Relaxed structures: Fm-3m Au(100) on Pm-3m NbIr3(100)

9 cells of Au(100) on 5 of NbIr3(100), with [01-1] along [012]; the film is strained by −0.3% and −0.3% in the plane and +0.5% along its normal. The learned potential PET-MAD placed the film on the substrate, for up to three pairs of terminations. DFT then relaxed up to 6 Å on each side of the interface, with the rest of the substrate held and the rest of the film rigid, and the same atoms of each slab alone.

The interface (Au54Ir45Nb15), relaxed in r2SCAN+rVV10:
114
Lattice="3.8878 7.7755 0 -7.7755 3.8878 0 0 0 35.84" pbc="T T F"
Ir -3.885 1.945 6.791
Ir 0.003 1.945 6.791
Ir -5.828 3.885 6.791
Ir -1.94 3.885 6.791
Ir -3.885 5.832 6.791
Ir 0.003 5.832 6.791
Ir -5.828 7.773 6.791
Ir -1.94 7.773 6.791
Ir 1.948 7.773 6.791
Ir -3.885 9.72 6.791
Ir -1.944 1.942 8.614
Nb -7.774 3.889 8.555
Nb -3.886 3.889 8.555
Nb 0.002 3.889 8.555
Ir -5.832 5.83 8.614
Ir -1.944 5.83 8.614
Ir 1.943 5.83 8.614
Nb -3.886 7.777 8.555
Nb 0.002 7.777 8.555
Ir -1.944 9.718 8.614
Ir 0 1.942 10.592
Ir -5.833 3.887 10.593
Ir -1.945 3.887 10.593
Ir 1.943 3.887 10.593
Ir -3.888 5.83 10.592
Ir 0 5.83 10.592
Ir -1.945 7.775 10.593
Ir 1.943 7.775 10.593
Ir -3.888 9.718 10.592
Ir 0 9.718 10.592
Nb 0 0.003 12.479
Ir -1.943 1.95 12.521
Nb -3.885 3.89 12.482
Nb -0.003 3.884 12.482
Ir -5.832 5.831 12.518
Ir -1.945 5.824 12.521
Ir 1.942 5.832 12.518
Nb -3.888 7.771 12.479
Nb 0 7.775 12.484
Ir -1.941 9.718 12.518
Ir -3.875 1.943 14.48
Ir -0.004 1.945 14.506
Ir -5.816 3.89 14.48
Ir -1.943 3.887 14.519
Ir 1.93 3.884 14.48
Ir -3.882 5.829 14.505
Ir -0.011 5.831 14.48
Ir -1.938 7.764 14.482
Ir 1.94 7.786 14.482
Ir -3.887 9.719 14.48
Ir 1.943 5.851 16.347
Nb -3.923 7.799 16.348
Ir -1.942 9.698 16.346
Nb -3.85 11.638 16.347
Ir -1.93 1.939 16.412
Nb -3.905 3.859 16.398
Nb 0.021 3.916 16.399
Ir -5.83 5.831 16.373
Ir -1.955 5.836 16.413
Nb 0.001 7.774 16.362
Au 0.176 2.005 18.505
Au -5.989 3.565 18.506
Au -1.941 3.886 18.549
Au -4.057 5.771 18.506
Au -0.079 5.981 18.527
Au 2.205 7.652 18.466
Au -2.205 7.903 18.471
Au -5.667 8.102 18.509
Au 0.081 9.57 18.523
Au -3.875 9.719 20.107
Au -1.584 1.825 20.633
Au -2.283 5.941 20.631
Au -3.975 3.541 20.709
Au 0.11 4.222 20.708
Au -6.645 4.624 20.871
Au 1.227 6.918 20.871
Au -4.984 7.05 20.873
Au -1.188 8.612 20.872
Au -1.928 3.883 22.741
Au 2.01 5.106 22.829
Au 3.175 7.715 22.787
Au -3.137 7.83 22.792
Au -1.975 10.439 22.822
Au 0.629 2.556 22.891
Au -4.481 5.216 22.887
Au -0.631 6.429 22.866
Au 0.665 9.11 22.87
Au -1.278 1.939 24.886
Au -3.87 3.235 24.886
Au -6.462 4.531 24.886
Au 0.018 4.531 24.886
Au -2.574 5.827 24.886
Au -5.166 7.122 24.886
Au 1.314 7.123 24.886
Au -1.278 8.418 24.886
Au -3.87 9.714 24.886
Au 0.659 2.576 26.966
Au -1.933 3.872 26.966
Au -4.525 5.168 26.966
Au 1.955 5.168 26.966
Au -0.637 6.464 26.966
Au -3.229 7.76 26.966
Au 3.251 7.76 26.966
Au 0.659 9.055 26.966
Au -1.933 10.351 26.966
Au -1.284 1.928 29.017
Au -3.875 3.224 29.017
Au -6.467 4.52 29.017
Au 0.012 4.52 29.017
Au -2.58 5.816 29.017
Au -5.171 7.112 29.017
Au 1.308 7.112 29.017
Au -1.284 8.408 29.017
Au -3.875 9.704 29.017

The strained slab of Fm-3m Au(100) alone (Au54), relaxed in r2SCAN+rVV10:
54
Lattice="3.8878 7.7755 0 -7.7755 3.8878 0 0 0 24" pbc="T T F"
Au 0.678 2.586 6.937
Au -1.914 3.882 6.937
Au -4.506 5.178 6.937
Au 1.974 5.178 6.937
Au -0.618 6.474 6.937
Au -3.21 7.77 6.937
Au 3.27 7.77 6.937
Au 0.678 9.066 6.937
Au -1.914 10.361 6.937
Au -1.266 1.938 8.939
Au -3.858 3.234 8.939
Au -6.45 4.53 8.939
Au 0.03 4.53 8.939
Au -2.562 5.826 8.939
Au -5.154 7.122 8.939
Au 1.326 7.122 8.939
Au -1.266 8.418 8.939
Au -3.858 9.714 8.939
Au 0.678 2.587 10.981
Au -1.914 3.883 10.981
Au -4.506 5.179 10.981
Au 1.974 5.179 10.981
Au -0.618 6.475 10.981
Au -3.21 7.771 10.981
Au 3.27 7.771 10.981
Au 0.678 9.066 10.981
Au -1.914 10.362 10.981
Au -1.266 1.938 13.036
Au -3.858 3.234 13.036
Au -6.45 4.53 13.036
Au 0.03 4.53 13.036
Au -2.562 5.826 13.036
Au -5.154 7.122 13.036
Au 1.326 7.122 13.036
Au -1.266 8.418 13.036
Au -3.858 9.714 13.036
Au 0.671 2.575 15.116
Au -1.921 3.871 15.116
Au -4.513 5.167 15.116
Au 1.967 5.167 15.116
Au -0.625 6.463 15.116
Au -3.217 7.759 15.116
Au 3.263 7.759 15.116
Au 0.671 9.055 15.116
Au -1.921 10.351 15.116
Au -1.272 1.928 17.167
Au -3.864 3.224 17.167
Au -6.455 4.519 17.167
Au 0.024 4.519 17.167
Au -2.568 5.815 17.167
Au -5.159 7.111 17.167
Au 1.32 7.111 17.167
Au -1.272 8.407 17.167
Au -3.864 9.703 17.167

The interface (Au54Ir45Nb15), relaxed in r2SCAN+rVV10:
114
Lattice="3.8878 7.7755 0 -7.7755 3.8878 0 0 0 35.84" pbc="T T F"
Ir -1.941 1.939 6.809
Nb -7.77 3.886 6.79
Nb -3.882 3.886 6.79
Nb 0.006 3.886 6.79
Ir -5.828 5.827 6.809
Ir -1.941 5.827 6.809
Ir 1.947 5.827 6.809
Nb -3.882 7.774 6.79
Nb 0.006 7.774 6.79
Ir -1.941 9.715 6.809
Ir 0.002 1.939 8.676
Ir -5.829 3.886 8.676
Ir -1.942 3.886 8.676
Ir -3.886 5.826 8.676
Ir 0.002 5.826 8.676
Ir -5.829 7.774 8.676
Ir -1.942 7.774 8.676
Ir 1.946 7.774 8.676
Ir -3.886 9.714 8.676
Ir 0.002 9.714 8.676
Ir -1.944 1.942 10.639
Ir -5.832 5.83 10.639
Ir -1.944 5.83 10.639
Ir 1.944 5.83 10.639
Ir -1.944 9.718 10.639
Nb -7.773 3.888 10.687
Nb -3.886 3.888 10.687
Nb 0.002 3.888 10.687
Nb -3.886 7.775 10.687
Nb 0.002 7.775 10.687
Ir 0.001 1.943 12.571
Ir -5.835 3.886 12.573
Ir -1.937 3.887 12.573
Ir 1.946 3.892 12.571
Ir -3.887 5.836 12.573
Ir 0.007 5.83 12.571
Ir -1.942 7.774 12.571
Ir 1.945 7.769 12.571
Ir -3.892 9.719 12.571
Ir 0.002 9.713 12.573
Ir -1.935 1.928 14.517
Ir -5.838 5.847 14.517
Ir -1.927 5.839 14.517
Ir 1.945 5.831 14.547
Ir -1.958 9.711 14.517
Nb -3.886 3.887 14.603
Nb 0.004 3.893 14.614
Nb -3.892 7.777 14.615
Nb 0.007 7.772 14.614
Nb -3.889 11.657 14.614
Ir 0.001 1.943 16.402
Ir -5.825 3.908 16.368
Ir -1.948 3.866 16.368
Ir -3.865 5.825 16.368
Ir -0.007 5.833 16.431
Ir -5.832 7.766 16.431
Ir -1.942 7.775 16.402
Ir 1.947 7.783 16.43
Ir -3.878 9.717 16.43
Ir -0.019 9.724 16.368
Au -2.253 2.051 18.475
Au -2.05 5.519 18.476
Au -5.517 5.722 18.476
Au 1.946 5.831 18.543
Au -1.834 10.03 18.475
Au -0.087 0.219 18.598
Au 0.093 3.667 18.6
Au -0.218 7.685 18.6
Au -3.667 7.865 18.598
Au -3.885 3.889 19.997
Au -0.094 5.467 20.676
Au -5.463 7.679 20.677
Au 1.582 7.875 20.676
Au -3.786 10.085 20.676
Au -1.262 2.777 20.868
Au -6.514 5.005 20.868
Au -2.769 6.518 20.868
Au -1.109 9.04 20.868
Au 1.948 5.834 22.742
Au -3.157 1.988 22.814
Au -5.787 3.163 22.811
Au -1.983 4.619 22.813
Au -4.613 5.792 22.811
Au -0.623 0.614 22.852
Au 0.627 3.278 22.851
Au -0.608 7.153 22.851
Au -3.272 8.403 22.852
Au -1.294 2.593 24.876
Au -3.885 3.889 24.876
Au -6.477 5.185 24.876
Au 0.002 5.185 24.876
Au -2.589 6.481 24.876
Au -5.181 7.777 24.876
Au 1.298 7.777 24.876
Au -1.294 9.073 24.876
Au -3.885 10.369 24.876
Au -0.653 0.638 26.956
Au -3.245 1.934 26.956
Au -5.836 3.23 26.956
Au 0.643 3.23 26.956
Au -1.949 4.526 26.956
Au -4.54 5.822 26.956
Au 1.939 5.822 26.956
Au -0.653 7.118 26.956
Au -3.245 8.414 26.956
Au -1.299 2.583 29.008
Au -3.891 3.878 29.008
Au -6.483 5.174 29.008
Au -0.003 5.174 29.008
Au -2.595 6.47 29.008
Au -5.187 7.766 29.008
Au 1.293 7.766 29.008
Au -1.299 9.062 29.008
Au -3.891 10.358 29.008
